Relaxed structures from a DFT study of the gas-phase addition MoO2I2 + SiH2Cl2 → MoO(SiH2ClO)ClI2

They can include metastable forms and fragments. Learned potentials proposed many of the starting structures.

A free molecule (2 Cl, 2 H, 2 I, 1 Mo, 2 O and 1 Si atoms, singlet), relaxed in ωB97X-D3(BJ):
10
pbc="F F F"
Mo 1.044 -0.812 0.354
Cl 1.785 0.793 1.79
I -0.833 -2.375 -0.705
I 0.537 -2.216 2.535
O 2.397 -1.497 -0.249
O 0.457 0.463 -0.85
Si -0.993 1.269 -0.871
H -0.707 2.701 -1.066
H -1.855 0.683 -1.91
Cl -1.832 0.991 0.972
